Relaxed structures from a DFT study of the reaction Zr-O + H2O → Zr-OH + H-O of one molecule with one Zr-O bond in amorphous ZrO2

They can include metastable forms, forms that only their symmetry keeps from distorting, and reference structures, such as a clean host or a free molecule. Many lattices were held, and may come from another functional. Learned potentials proposed many of the starting structures, and made any amorphous part.

A cell of the film with the gas or its products, at a minimum along the reaction's path (2 H, 73 O and 36 Zr atoms), relaxed in r2SCAN+rVV10:
111
Lattice="10.8604 0.1515 -0.11 0.1508 10.7587 0.045 -0.1126 0.0447 11.4632" pbc="T T T"
O 4.903 6.231 -0.021
O 10.194 8.752 0.181
Zr 8.186 9.189 0.261
H 2.849 2.728 0.376
O 10.196 3.037 0.41
O 0.241 0.514 0.474
Zr 10.35 5.085 0.462
Zr 6.904 5.725 0.569
Zr 3.523 7.451 0.797
O 6.722 10.345 1.1
O 6.067 3.789 1.225
O 7.742 7.547 1.3
Zr 4.71 10.503 1.358
O 1.767 8.866 1.579
Zr 0.964 1.937 1.744
O 8.592 4.875 1.804
O 9.078 10.242 1.847
O 10.556 6.701 1.875
O 2.94 2.854 2.057
H 3.11 3.808 2.143
O 2.793 6.051 2.05
O 2.754 0.397 2.235
Zr 10.653 8.876 2.313
O 0.419 4.018 2.416
O 4.359 8.591 2.44
O 6.216 6.08 2.696
O 5.4 1.077 2.842
Zr 7.447 0.394 2.903
O 10.284 1.765 2.961
O 7.692 2.45 3.047
Zr 8.533 6.543 3.118
Zr 6.172 3.917 3.301
Zr 1.275 5.758 3.288
Zr 9.444 3.548 3.428
Zr 2.549 9.17 3.577
Zr 3.639 1.703 3.722
O 9.293 8.332 3.663
O 6.722 9.445 3.82
O 0.753 10.148 3.814
O 4.376 3.584 3.933
O 1.137 7.67 3.855
Zr 5.499 7.692 4.117
O 7.881 4.797 4.213
O 10.2 5.63 4.315
O 1.665 2.154 4.356
O 3.749 10.434 4.646
O 8.832 10.876 4.66
O 7.445 7.144 4.816
Zr 10.624 0.903 4.919
O 3.552 7.768 4.887
O 1.899 5.124 5.19
O 9.729 2.818 5.31
O 5.263 5.993 5.347
Zr 8.149 9.046 5.345
O 6.45 3.468 5.614
O 3.832 1.86 5.921
Zr 2.159 3.172 6.092
Zr 7.111 5.398 6.053
O 5.837 8.784 6.147
Zr 10.753 6.19 6.242
O 9.794 7.953 6.244
Zr 3.451 6.309 6.383
Zr 4.667 10.471 6.429
O 6.105 0.932 6.705
O 0.778 1.697 6.684
O 10.761 10.338 6.782
O 9.098 4.975 6.914
O 3.735 4.293 6.951
Zr 5.307 2.873 7.068
O 1.598 6.875 7.167
O 8.009 9.681 7.304
Zr 9.962 3.134 7.425
O 0.86 4.223 7.499
O 7.608 6.924 7.451
O 3.092 10.336 7.668
O 8.738 1.606 7.948
O 6.303 4.668 7.928
O 4.617 7.042 7.972
Zr 9.82 8.959 8.123
Zr 1.067 0.302 8.199
Zr 6.357 8.215 8.275
Zr 7.218 0.524 8.543
O 2.893 2.012 8.477
O 10.075 6.873 8.597
O 5.472 10.053 8.628
O 5.646 1.886 8.971
Zr 8.234 5.544 9.025
O 0.9 8.761 8.997
O 0.362 2.166 9.146
O 2.859 5.506 9.149
O 9.151 3.774 9.28
Zr 1.234 6.7 9.268
Zr 4.922 5.506 9.444
Zr 2.115 3.576 9.538
O 10.31 10.681 9.519
Zr 3.88 0.395 9.553
O 7.886 9.329 9.661
O 6.579 6.882 9.817
O 2.002 0.082 10.064
O 4.209 3.703 10.178
Zr 9.698 1.829 10.343
O 6.727 4.486 10.365
O 7.657 1.419 10.537
O 0.671 5.054 10.468
O 8.729 6.009 10.95
O 1.946 7.592 10.928
Zr 5.919 2.707 10.955
Zr 0.925 9.536 11.051
O 4.489 1.255 11.334
O 1.893 2.68 11.34
O 4.101 9.38 11.259

A cell of the film after the reaction (2 H, 73 O and 36 Zr atoms), relaxed in r2SCAN+rVV10:
111
Lattice="10.8604 0.1515 -0.11 0.1508 10.7587 0.045 -0.1126 0.0447 11.4632" pbc="T T T"
O 4.902 6.233 -0.024
O 10.185 8.757 0.185
Zr 8.175 9.195 0.272
H 2.856 2.726 0.373
O 10.199 3.039 0.407
O 0.235 0.516 0.469
Zr 10.352 5.088 0.462
Zr 6.904 5.724 0.568
Zr 3.522 7.451 0.799
O 6.719 10.356 1.114
O 6.064 3.787 1.226
O 7.735 7.544 1.3
Zr 4.709 10.509 1.365
O 1.765 8.87 1.578
Zr 0.963 1.943 1.737
O 8.592 4.875 1.8
O 10.557 6.702 1.875
O 9.077 10.253 1.855
O 2.938 2.856 2.061
H 3.111 3.81 2.143
O 2.796 6.054 2.054
O 2.752 0.4 2.238
Zr 10.649 8.879 2.317
O 0.42 4.018 2.414
O 4.356 8.592 2.438
O 6.211 6.076 2.696
O 5.398 1.086 2.847
Zr 7.448 0.397 2.91
O 10.286 1.768 2.96
O 7.692 2.451 3.047
Zr 8.531 6.542 3.117
Zr 6.168 3.913 3.302
Zr 1.274 5.758 3.29
Zr 9.443 3.551 3.427
Zr 2.547 9.171 3.579
Zr 3.636 1.705 3.726
O 9.28 8.335 3.659
O 6.715 9.445 3.817
O 0.751 10.149 3.81
O 4.372 3.586 3.939
O 1.136 7.671 3.857
Zr 5.496 7.688 4.116
O 7.877 4.795 4.212
O 10.197 5.626 4.311
O 1.664 2.157 4.363
O 3.748 10.434 4.648
O 8.83 10.872 4.672
O 7.441 7.14 4.813
Zr 10.626 0.908 4.912
O 3.553 7.771 4.893
O 1.891 5.125 5.194
O 9.724 2.817 5.307
O 5.26 5.993 5.349
Zr 8.129 9.044 5.348
O 6.448 3.465 5.614
O 3.834 1.857 5.926
Zr 2.161 3.172 6.096
Zr 7.109 5.397 6.052
O 5.857 8.789 6.145
Zr 10.76 6.175 6.241
O 9.797 7.946 6.217
Zr 3.454 6.312 6.392
Zr 4.671 10.469 6.434
O 6.113 0.928 6.703
O 0.77 1.702 6.685
O 10.8 10.326 6.765
O 9.095 4.971 6.91
O 3.738 4.292 6.95
Zr 5.311 2.866 7.07
O 1.597 6.88 7.165
O 8.029 9.663 7.328
Zr 9.956 3.13 7.423
O 0.858 4.224 7.498
O 7.605 6.919 7.451
O 3.087 10.337 7.668
O 8.741 1.598 7.946
O 6.304 4.663 7.929
O 4.623 7.047 7.976
Zr 9.874 8.954 8.062
Zr 1.082 0.316 8.204
Zr 6.372 8.219 8.293
O 2.885 2.007 8.477
Zr 7.219 0.517 8.553
O 10.09 6.869 8.572
O 5.456 10.051 8.601
O 5.641 1.873 8.975
Zr 8.236 5.54 9.022
O 0.918 8.761 9.001
O 0.363 2.17 9.148
O 2.862 5.505 9.139
O 9.152 3.771 9.277
Zr 1.24 6.697 9.27
Zr 4.926 5.505 9.441
Zr 2.117 3.574 9.536
O 10.305 10.675 9.509
Zr 3.883 0.376 9.566
O 7.795 9.363 9.703
O 6.586 6.873 9.819
O 2 0.085 10.071
O 4.211 3.704 10.172
Zr 9.7 1.826 10.342
O 6.73 4.483 10.365
O 7.658 1.434 10.539
O 0.675 5.054 10.467
O 8.735 6.01 10.944
O 1.941 7.589 10.934
Zr 5.922 2.705 10.955
Zr 0.914 9.534 11.049
O 4.486 1.258 11.339
O 1.897 2.682 11.342
O 4.108 9.39 11.252

A cell of the film with the gas or its products, at a minimum along the reaction's path (2 H, 73 O and 36 Zr atoms), relaxed in r2SCAN+rVV10:
111
Lattice="10.8604 0.1515 -0.11 0.1508 10.7587 0.045 -0.1126 0.0447 11.4632" pbc="T T T"
O 1.945 2.694 0.003
O 4.915 6.247 -0.018
O 10.192 8.776 0.189
Zr 8.18 9.214 0.279
O 10.105 3.036 0.417
O 0.218 0.519 0.467
Zr 10.351 5.066 0.454
Zr 6.921 5.739 0.563
Zr 3.54 7.477 0.791
H 2.945 2.978 0.927
O 6.72 10.368 1.132
O 6.11 3.81 1.23
O 7.746 7.559 1.304
Zr 4.714 10.539 1.355
O 1.791 8.917 1.582
Zr 0.971 1.911 1.712
O 8.605 4.897 1.807
O 3.235 3.106 1.923
O 10.576 6.715 1.865
O 9.085 10.269 1.867
H 3.353 4.067 2.078
O 2.846 6.061 2.068
O 2.749 0.567 2.172
Zr 10.661 8.891 2.311
O 0.45 4.02 2.377
O 4.357 8.627 2.443
O 6.219 6.093 2.7
O 5.413 1.119 2.835
Zr 7.454 0.407 2.917
O 10.296 1.771 2.962
O 7.709 2.461 3.055
Zr 8.548 6.557 3.115
Zr 6.199 3.927 3.309
Zr 1.285 5.765 3.259
Zr 9.464 3.56 3.408
Zr 2.555 9.175 3.589
Zr 3.664 1.752 3.723
O 9.294 8.352 3.658
O 1.153 7.684 3.848
O 6.722 9.458 3.82
O 0.778 10.18 3.804
O 4.405 3.613 3.99
Zr 5.511 7.7 4.104
O 7.894 4.809 4.211
O 1.729 2.307 4.253
O 10.222 5.618 4.291
O 3.757 10.488 4.605
O 8.831 10.874 4.693
O 7.453 7.15 4.808
Zr 10.599 0.904 4.911
O 3.574 7.826 4.91
O 1.925 5.191 5.168
O 9.726 2.815 5.293
O 5.269 6.022 5.347
Zr 8.124 9.041 5.367
O 6.475 3.479 5.624
O 3.826 1.871 5.925
Zr 2.171 3.235 6.058
Zr 7.118 5.411 6.055
O 5.885 8.806 6.144
Zr 10.787 6.168 6.221
O 9.811 7.957 6.2
Zr 3.471 6.343 6.392
Zr 4.682 10.484 6.412
O 0.822 1.713 6.632
O 6.119 0.941 6.684
O 10.842 10.334 6.747
O 3.743 4.319 6.936
O 9.089 4.988 6.894
Zr 5.312 2.882 7.064
O 1.613 6.883 7.176
Zr 9.967 3.15 7.401
O 0.814 4.258 7.379
O 8.062 9.659 7.355
O 7.604 6.939 7.452
O 3.096 10.357 7.643
O 8.77 1.597 7.938
O 6.297 4.683 7.926
O 4.614 7.066 7.996
Zr 9.933 8.954 8.022
Zr 1.108 0.348 8.19
Zr 6.375 8.237 8.311
Zr 7.234 0.532 8.548
O 2.921 2.009 8.539
O 10.107 6.871 8.559
O 5.455 10.077 8.567
O 5.676 1.908 8.961
Zr 8.248 5.559 9.016
O 0.949 8.754 9.004
O 0.384 2.192 9.118
O 2.866 5.469 9.186
O 9.16 3.784 9.254
Zr 1.257 6.676 9.275
Zr 4.931 5.505 9.448
Zr 3.898 0.403 9.549
O 10.324 10.675 9.494
Zr 2.149 3.522 9.72
O 7.72 9.403 9.741
O 6.594 6.879 9.822
O 2.012 0.093 10.071
O 4.252 3.708 10.229
Zr 9.709 1.844 10.319
O 6.752 4.495 10.36
O 7.681 1.435 10.527
O 0.661 5.047 10.459
O 8.747 6.024 10.941
Zr 5.958 2.717 10.963
O 1.931 7.58 10.956
Zr 0.921 9.537 11.031
O 4.532 1.252 11.316
O 4.117 9.388 11.265

A cell of the film after the reaction (2 H, 73 O and 36 Zr atoms), relaxed in r2SCAN+rVV10:
111
Lattice="10.8604 0.1515 -0.11 0.1508 10.7587 0.045 -0.1126 0.0447 11.4632" pbc="T T T"
O 10.172 8.785 0.181
Zr 8.171 9.233 0.284
O 0.236 0.53 0.426
O 10.096 3.05 0.417
Zr 10.332 5.084 0.434
Zr 6.908 5.748 0.535
Zr 3.539 7.482 0.77
H 3.327 3.009 1.228
O 6.049 3.792 1.214
O 6.734 10.418 1.157
O 7.71 7.57 1.287
Zr 4.73 10.524 1.35
Zr 1.017 1.996 1.643
O 1.768 8.894 1.558
O 8.566 4.894 1.778
O 10.552 6.72 1.851
O 9.091 10.294 1.868
O 2.922 2.934 2.108
O 2.867 6.168 2.127
O 2.788 0.384 2.248
Zr 10.654 8.903 2.307
O 0.418 4.056 2.366
O 4.384 8.618 2.425
O 6.227 6.058 2.688
Zr 7.47 0.417 2.929
O 5.416 1.224 2.873
O 10.339 1.789 2.952
O 7.754 2.468 3.007
H 3.751 4.082 3.135
Zr 8.543 6.556 3.093
Zr 1.286 5.779 3.244
Zr 6.28 3.9 3.252
Zr 9.51 3.565 3.394
O 9.259 8.359 3.628
Zr 2.554 9.161 3.555
Zr 3.609 1.663 3.728
O 1.121 7.686 3.842
O 6.704 9.481 3.819
O 0.774 10.162 3.798
O 4.301 3.777 3.894
Zr 5.502 7.699 4.091
O 7.902 4.788 4.195
O 1.705 2.258 4.331
O 10.211 5.624 4.277
O 3.744 10.454 4.635
O 8.841 10.873 4.691
O 7.446 7.144 4.785
Zr 10.635 0.926 4.876
O 3.566 7.809 4.887
O 1.914 5.165 5.16
O 9.725 2.824 5.277
O 5.264 6.044 5.354
Zr 8.114 9.041 5.355
O 6.34 3.489 5.506
O 3.861 1.901 5.875
Zr 7.101 5.399 6.023
Zr 2.163 3.225 6.096
O 5.893 8.806 6.133
Zr 10.776 6.156 6.209
O 9.8 7.948 6.153
Zr 3.46 6.345 6.381
Zr 4.705 10.48 6.416
O 0.795 1.718 6.644
O 6.138 0.949 6.681
O 10.884 10.318 6.711
O 3.752 4.322 6.94
O 9.073 4.974 6.871
Zr 5.313 2.876 7.063
O 1.601 6.891 7.153
Zr 9.956 3.138 7.391
O 0.808 4.263 7.394
O 7.577 6.916 7.424
O 8.072 9.625 7.377
O 3.102 10.372 7.626
O 8.743 1.603 7.902
O 6.32 4.634 7.893
O 4.614 7.061 7.979
Zr 9.981 8.955 7.954
Zr 1.116 0.348 8.182
Zr 6.376 8.231 8.306
O 2.912 2.015 8.489
O 10.108 6.869 8.511
O 5.44 10.07 8.538
Zr 7.242 0.515 8.555
O 5.662 1.866 8.965
Zr 8.253 5.555 8.992
O 0.959 8.762 8.993
O 0.369 2.179 9.095
O 9.164 3.786 9.247
O 2.867 5.488 9.185
Zr 1.256 6.681 9.26
Zr 4.926 5.492 9.422
Zr 3.902 0.411 9.54
O 10.298 10.666 9.465
Zr 2.132 3.526 9.702
O 6.59 6.857 9.798
O 7.627 9.422 9.779
O 2.02 0.09 10.058
O 4.264 3.692 10.172
Zr 9.73 1.843 10.324
O 6.756 4.484 10.351
O 0.641 5.075 10.445
O 7.691 1.442 10.514
Zr 5.963 2.703 10.935
O 8.736 6.047 10.918
O 1.934 7.59 10.935
Zr 0.902 9.544 11.02
O 4.509 1.268 11.332
O 4.145 9.4 11.258
O 1.767 2.756 11.39
O 4.794 6.284 11.419

A cell of the film after the reaction (2 H, 73 O and 36 Zr atoms), relaxed in r2SCAN+rVV10:
111
Lattice="10.8604 0.1515 -0.11 0.1508 10.7587 0.045 -0.1126 0.0447 11.4632" pbc="T T T"
O 4.871 6.185 0.059
O 10.208 8.787 0.196
O 2.06 3.021 0.317
Zr 8.183 9.197 0.256
O 0.242 0.554 0.434
O 10.14 3.066 0.359
Zr 10.495 5.099 0.496
Zr 6.981 5.696 0.53
Zr 3.489 7.423 0.87
H 2.321 4.732 0.983
O 6.672 10.296 1.112
O 6.207 3.735 1.153
O 1.913 5.609 1.19
O 7.765 7.538 1.271
Zr 4.662 10.524 1.327
O 1.764 8.88 1.645
Zr 0.942 1.94 1.688
O 8.643 4.859 1.805
O 10.488 6.744 1.946
O 9.048 10.239 1.865
O 2.741 0.768 2.113
Zr 10.619 8.865 2.337
O 0.359 3.982 2.455
O 4.277 8.728 2.516
O 6.297 6.001 2.648
O 5.39 1.107 2.814
Zr 7.369 0.319 2.917
H 3.898 5.423 2.929
O 3.579 6.363 2.94
O 10.331 1.726 3.023
O 7.727 2.374 3.02
Zr 8.533 6.513 3.108
Zr 6.248 3.839 3.206
Zr 1.289 5.739 3.268
Zr 9.466 3.51 3.424
O 4.277 3.677 3.363
Zr 3.638 1.793 3.725
O 9.241 8.328 3.69
Zr 2.513 9.155 3.679
O 6.616 9.392 3.833
O 1.148 7.625 3.88
O 0.73 10.133 3.877
Zr 5.384 7.568 4.019
O 1.797 2.546 4.151
O 7.898 4.741 4.225
O 10.248 5.594 4.298
O 3.663 10.573 4.595
O 8.717 10.814 4.71
O 7.357 7.08 4.777
Zr 10.442 0.811 4.968
O 3.565 8.017 5.118
O 1.935 5.243 5.177
O 9.632 2.747 5.321
O 5.163 6.003 5.335
Zr 8.031 8.95 5.379
O 6.219 3.483 5.466
O 3.77 1.988 5.827
Zr 2.106 3.273 6.049
Zr 7.044 5.366 6.019
Zr 10.736 6.194 6.218
O 5.88 8.744 6.205
O 9.742 7.957 6.255
Zr 4.656 10.363 6.33
Zr 3.423 6.382 6.429
O 5.991 0.912 6.648
O 0.799 1.684 6.589
O 10.756 10.324 6.795
O 3.673 4.352 6.949
O 9.024 4.981 6.876
Zr 5.206 2.898 7.05
O 1.569 6.871 7.219
O 0.717 4.278 7.297
O 7.992 9.677 7.306
Zr 9.943 3.156 7.382
O 7.538 6.903 7.44
O 3.093 10.407 7.602
O 8.774 1.542 7.9
O 6.233 4.641 7.866
O 4.577 7.048 8.054
Zr 9.806 8.953 8.135
Zr 1.052 0.332 8.175
Zr 6.344 8.209 8.325
Zr 7.211 0.522 8.483
O 2.928 2.104 8.492
O 10.041 6.888 8.602
O 5.468 10.052 8.636
O 5.683 1.922 8.903
Zr 8.254 5.544 9.012
O 0.889 8.763 9
O 0.405 2.203 9.139
O 9.081 3.721 9.197
O 2.834 5.437 9.275
Zr 1.225 6.677 9.289
Zr 3.889 0.529 9.39
Zr 4.909 5.487 9.489
O 10.354 10.704 9.513
O 7.917 9.308 9.65
Zr 2.136 3.534 9.881
O 6.585 6.861 9.867
O 2.062 0.102 10.055
O 4.264 3.672 10.23
Zr 9.681 1.854 10.298
O 6.737 4.475 10.304
O 0.554 4.973 10.29
O 7.661 1.355 10.492
Zr 5.966 2.673 10.92
O 8.798 5.942 10.944
O 1.944 7.635 10.918
Zr 0.947 9.545 11.027
O 4.55 1.173 11.23
O 4.082 9.188 11.42

A cell of the film with the gas or its products, at a minimum along the reaction's path (2 H, 73 O and 36 Zr atoms), relaxed in r2SCAN+rVV10:
111
Lattice="10.782 -0.2417 0.271 -0.2384 11.3992 0.0377 0.2715 0.0354 10.8581" pbc="T T T"
O 2.532 5.734 0.322
Zr 7.82 9.167 0.306
H 3.926 5.944 0.353
O 3.393 3.023 0.624
Zr 0.23 10.846 0.584
Zr 3.807 1.004 0.728
O 9.895 6.159 0.767
O 7.381 7.215 0.76
Zr 0.65 5.136 1.077
O 4.977 8.345 1.244
O 5.677 1.623 1.405
Zr 2.74 7.759 1.437
O 1.522 9.393 1.384
O 5.764 4.341 1.471
O 9.559 9.163 1.468
O 6.854 10.287 1.815
O 9.497 0.938 1.956
O 9.984 3.576 1.959
Zr 6.133 6.318 2.079
O 0.958 6.895 2.138
O 1.292 0.403 2.152
O 3.75 10.925 2.163
Zr 7.381 0.92 2.28
Zr 3.846 4.034 2.425
O 3.889 6.205 2.475
Zr 9.837 7.439 2.635
O 1.815 4.393 2.769
O 8.036 5.906 2.927
Zr 5.19 9.747 2.93
O 7.298 2.741 3.345
O 3.293 8.59 3.291
Zr 1.898 10.229 3.344
O 4.199 2.499 3.548
O 5.827 7.676 3.63
O 0.264 8.959 3.62
Zr 8.74 4.148 3.685
O 6.318 0.232 3.849
Zr 10.623 1.001 3.755
O 1.583 2.145 4.135
O 5.154 4.874 4.085
O 8.587 8.201 4.152
Zr 3.93 6.806 4.462
O 9.071 -0.146 4.552
O 10.039 2.727 4.555
O 10.287 5.395 4.571
Zr 1.095 4.129 4.713
Zr 5.666 2.98 4.827
O 3.151 10.939 4.832
O 0.604 11.214 4.778
O 5.683 9.635 5.158
Zr 6.982 7.97 5.347
O 2.444 5.836 5.409
Zr 9.869 9.469 5.414
O 8.073 4.265 5.62
Zr 7.315 -0.11 5.693
Zr 2.377 1.227 5.745
O 3.186 8.322 5.827
O 7.153 1.896 5.937
O 4.395 1.637 6.074
O 2.18 3.304 6.213
O 5.154 6.732 6.191
O 7.916 9.468 6.346
O 10.241 7.632 6.413
Zr 4.099 10.039 6.423
Zr 9.476 5.708 6.536
O 7.674 6.661 6.642
O 5.459 3.806 6.811
O 10.508 3.905 6.859
O 0.956 1.389 7.233
Zr 8.471 2.817 7.255
Zr 2.999 6.833 7.293
O 10.37 9.984 7.365
O 5.732 11.292 7.465
O 8.621 0.548 7.553
Zr 6.2 5.527 7.62
O 2.788 11.083 7.565
Zr 4.963 2.113 7.943
Zr 1.035 3.354 7.985
O 8.1 4.652 8.139
O 2.087 5.172 8.181
O 1.742 8.105 8.22
O 4.327 8.886 8.168
Zr 10.548 8.193 8.382
O 10.143 6.133 8.53
Zr 10.411 0.133 8.633
O 7.005 2.269 8.643
O 4.358 6.183 8.646
O 3.112 2.696 8.652
O 9.884 2.372 8.895
Zr 7.196 0.186 9.132
O 6.836 6.693 9.218
Zr 2.587 9.847 9.169
O 5.37 4.041 9.452
O 0.533 10.049 9.462
Zr 3.328 4.455 9.65
O 9.082 8.111 9.725
Zr 5.304 8.035 9.829
O 5.28 1.065 9.879
O 6.404 9.705 9.926
Zr 8.721 6.011 9.996
O 8.708 10.761 9.961
O 0.358 1.131 10.235
O 0.939 3.909 10.211
H 5.523 5.468 10.404
O 3.349 8.359 10.387
O 2.543 11.301 10.569
Zr 6.602 3.037 10.806
O 8.378 4.072 10.788
O 8.03 1.497 10.965
O 5.201 6.192 11.001
Zr 9.918 2.456 11.088

A cell of the film with the gas or its products, at a minimum along the reaction's path (2 H, 73 O and 36 Zr atoms), relaxed in r2SCAN+rVV10:
111
Lattice="10.782 -0.2417 0.271 -0.2384 11.3992 0.0377 0.2715 0.0354 10.8581" pbc="T T T"
O 4.849 6.143 0.151
O 2.426 5.773 0.298
Zr 7.812 9.186 0.289
H 3.894 6.034 0.419
O 3.396 3.072 0.624
H 5.379 4.926 0.568
Zr 0.238 10.839 0.577
Zr 3.814 1.036 0.707
O 7.33 7.241 0.724
O 9.844 6.167 0.796
Zr 0.607 5.156 1.078
O 5.697 1.671 1.346
O 5.749 4.355 1.337
O 4.999 8.356 1.302
Zr 2.723 7.758 1.433
O 1.526 9.404 1.377
O 9.55 9.176 1.467
O 6.85 10.306 1.814
O 9.472 0.966 1.959
O 9.962 3.574 1.984
O 1.269 0.417 2.149
Zr 6.08 6.446 2.085
O 0.932 6.916 2.148
O 3.748 10.969 2.149
Zr 7.373 0.939 2.25
Zr 3.77 4.035 2.463
O 3.848 6.213 2.494
Zr 9.822 7.457 2.643
O 1.785 4.402 2.783
O 7.98 5.932 2.913
Zr 5.171 9.785 2.937
O 7.276 2.781 3.301
O 3.276 8.612 3.287
Zr 1.89 10.249 3.34
O 4.17 2.472 3.517
O 0.257 8.984 3.616
Zr 8.719 4.182 3.672
O 5.804 7.705 3.654
O 6.304 0.282 3.83
Zr 10.602 1.019 3.755
O 5.156 4.841 4.007
O 1.559 2.168 4.143
O 8.582 8.196 4.168
O 9.072 -0.167 4.523
Zr 3.903 6.83 4.474
O 9.995 2.724 4.594
O 10.272 5.408 4.561
Zr 1.07 4.131 4.746
Zr 5.664 2.951 4.793
O 3.154 10.935 4.829
O 0.601 11.236 4.779
O 5.691 9.659 5.137
O 2.434 5.843 5.419
Zr 6.979 7.976 5.366
Zr 9.873 9.475 5.422
O 8.073 4.287 5.614
Zr 7.326 -0.105 5.659
Zr 2.381 1.234 5.738
O 3.179 8.326 5.822
O 7.175 1.898 5.889
O 4.394 1.636 6.069
O 2.199 3.316 6.22
O 5.169 6.722 6.161
O 10.251 7.638 6.418
O 7.918 9.472 6.352
Zr 4.114 10.037 6.431
Zr 9.479 5.718 6.536
O 5.462 3.805 6.741
O 7.683 6.67 6.657
O 10.541 3.928 6.863
Zr 8.517 2.802 7.2
O 1.008 1.396 7.256
Zr 3.01 6.849 7.305
O 10.399 9.986 7.362
O 5.751 11.245 7.421
O 8.65 0.541 7.497
Zr 6.221 5.496 7.605
O 2.824 11.082 7.579
Zr 4.941 2.159 7.94
Zr 1.079 3.376 8.02
O 8.114 4.617 8.123
O 2.123 5.194 8.225
O 1.747 8.104 8.239
O 4.329 8.836 8.151
Zr 10.554 8.2 8.392
O 10.139 6.135 8.532
Zr 10.428 0.149 8.617
O 7.034 2.215 8.578
O 4.408 6.184 8.609
O 3.111 2.748 8.696
O 9.907 2.36 8.863
Zr 7.2 0.125 9.057
O 6.872 6.666 9.197
Zr 2.614 9.841 9.18
O 5.391 3.934 9.332
O 0.557 10.051 9.462
Zr 3.438 4.536 9.684
O 5.301 1.065 9.848
Zr 5.331 7.946 9.839
O 9.107 8.095 9.751
O 6.391 9.672 9.918
O 8.71 10.711 9.881
Zr 8.715 6.003 9.991
O 0.344 1.118 10.236
O 0.851 3.916 10.224
O 3.387 8.373 10.401
Zr 6.665 2.933 10.649
O 2.558 11.322 10.563
O 8.391 4.027 10.761
O 8.055 1.427 10.897
Zr 9.93 2.462 11.08

A cell of the film after the reaction (2 H, 73 O and 36 Zr atoms), relaxed in r2SCAN+rVV10:
111
Lattice="10.782 -0.2417 0.271 -0.2384 11.3992 0.0377 0.2715 0.0354 10.8581" pbc="T T T"
Zr 7.814 9.187 0.244
O 2.327 5.796 0.312
O 3.466 3.105 0.609
Zr 0.266 10.826 0.564
Zr 3.806 1.042 0.719
O 7.334 7.251 0.717
O 9.825 6.178 0.788
Zr 0.563 5.148 1.105
O 4.946 8.285 1.224
O 5.696 1.636 1.336
O 1.532 9.376 1.345
Zr 2.715 7.668 1.386
O 9.543 9.198 1.429
O 5.878 4.248 1.565
O 6.818 10.277 1.784
O 9.448 0.967 1.968
O 9.919 3.554 2.012
Zr 6.062 6.388 2.01
O 1.287 0.42 2.135
O 3.751 10.943 2.125
Zr 7.365 0.892 2.234
O 0.897 6.906 2.178
H 6.41 3.721 2.251
Zr 3.736 4.06 2.441
O 3.855 6.196 2.471
Zr 9.812 7.484 2.603
O 1.755 4.388 2.793
O 7.952 5.883 2.909
Zr 5.154 9.739 2.914
O 7.207 2.836 3.257
O 3.276 8.583 3.256
Zr 1.899 10.225 3.313
O 4.146 2.463 3.472
O 5.808 7.68 3.593
O 0.241 9.008 3.576
Zr 8.734 4.184 3.716
O 6.295 0.277 3.815
Zr 10.603 1.018 3.752
O 5.06 4.821 4.07
O 8.586 8.179 4.137
O 1.545 2.171 4.171
O 9.066 -0.172 4.495
Zr 3.916 6.802 4.459
O 9.959 2.688 4.647
O 10.278 5.379 4.586
Zr 5.596 2.929 4.81
Zr 1.082 4.124 4.787
O 3.152 10.926 4.816
O 0.601 11.232 4.765
O 5.69 9.64 5.094
Zr 6.976 7.962 5.323
O 2.434 5.838 5.432
Zr 9.866 9.477 5.401
Zr 7.323 -0.103 5.641
O 8.057 4.316 5.646
Zr 2.371 1.211 5.75
O 7.172 1.909 5.849
O 3.206 8.309 5.802
O 4.383 1.638 6.088
O 5.213 6.727 6.125
O 2.223 3.308 6.25
O 7.916 9.467 6.309
O 10.271 7.65 6.397
Zr 4.125 10.023 6.413
Zr 9.501 5.726 6.55
O 5.44 3.826 6.737
O 7.716 6.716 6.671
O 10.572 3.939 6.883
Zr 8.521 2.797 7.188
O 1.045 1.406 7.303
Zr 3.014 6.859 7.303
O 10.378 10.012 7.341
O 5.766 11.202 7.389
O 8.642 0.556 7.469
Zr 6.263 5.505 7.561
O 2.82 11.071 7.55
Zr 4.895 2.229 7.97
Zr 1.113 3.403 8.068
O 8.152 4.63 8.121
O 4.326 8.85 8.15
O 1.744 8.136 8.186
O 2.149 5.233 8.281
Zr 10.553 8.228 8.365
O 10.177 6.153 8.525
Zr 10.416 0.172 8.61
O 7.018 2.223 8.555
O 4.45 6.227 8.588
O 3.127 2.834 8.772
O 9.903 2.359 8.856
Zr 7.172 0.133 9.027
O 6.869 6.611 9.226
Zr 2.616 9.844 9.157
O 5.44 3.984 9.314
O 0.555 10.063 9.439
O 9.09 8.094 9.711
O 5.284 1.094 9.836
Zr 3.503 4.672 9.779
O 8.681 10.72 9.843
Zr 5.295 7.941 9.875
O 6.368 9.662 9.902
Zr 8.751 5.995 9.973
O 0.318 1.112 10.247
O 0.777 3.923 10.246
H 5.844 5.646 10.386
O 3.343 8.328 10.356
O 2.571 11.327 10.547
Zr 6.631 2.949 10.649
O 8.354 4.038 10.762
O 8.031 1.437 10.886
O 5.163 5.995 10.994
Zr 9.9 2.456 11.084
